Relaxed structures: I41/amd Mo2N(001) on Pa-3 CuS2(100)

2 cells of Mo2N(001) on 1 of CuS2(100), with [1-10] along [010]; the film is strained by −4.3% and −4.3% in the plane and +7.1% along its normal. The learned potential PET-MAD placed the film on the substrate, for up to three pairs of terminations. DFT then relaxed up to 6 Å on each side of the interface, with the rest of the substrate held and the rest of the film rigid, and the same atoms of each slab alone.

The strained slab of I41/amd Mo2N(001) alone (24 Mo and 12 N atoms), relaxed in r2SCAN+rVV10:
36
Lattice="5.7607 0 0 0 5.7607 0 0 0 25.6" pbc="T T F"
N 4.85 1.322 7.307
N 1.97 4.202 7.307
Mo 0.529 2.762 7.688
Mo 3.41 2.762 7.729
Mo 0.529 5.642 7.729
Mo 3.411 5.641 7.688
Mo 1.971 1.322 9.42
Mo 4.851 4.203 9.42
Mo 4.848 1.322 9.577
Mo 1.968 4.202 9.577
N 0.529 2.761 9.762
N 3.409 5.641 9.762
N 1.969 1.32 11.612
N 4.849 4.2 11.612
Mo 3.408 2.761 11.828
Mo 0.528 5.641 11.828
Mo 0.527 2.759 11.964
Mo 3.408 5.639 11.964
Mo 4.848 1.321 13.72
Mo 1.967 4.202 13.72
Mo 1.97 1.317 13.782
Mo 4.85 4.197 13.782
N 3.405 2.76 13.993
N 0.525 5.64 13.993
N 4.843 1.315 15.868
N 1.963 4.195 15.868
Mo 0.522 2.757 16.014
Mo 3.403 5.638 16.014
Mo 3.409 2.759 16.145
Mo 0.529 5.639 16.145
Mo 1.973 1.329 17.933
Mo 4.856 1.311 17.918
Mo 1.976 4.191 17.918
Mo 4.854 4.209 17.933
N 0.523 2.761 18.305
N 3.404 5.641 18.305
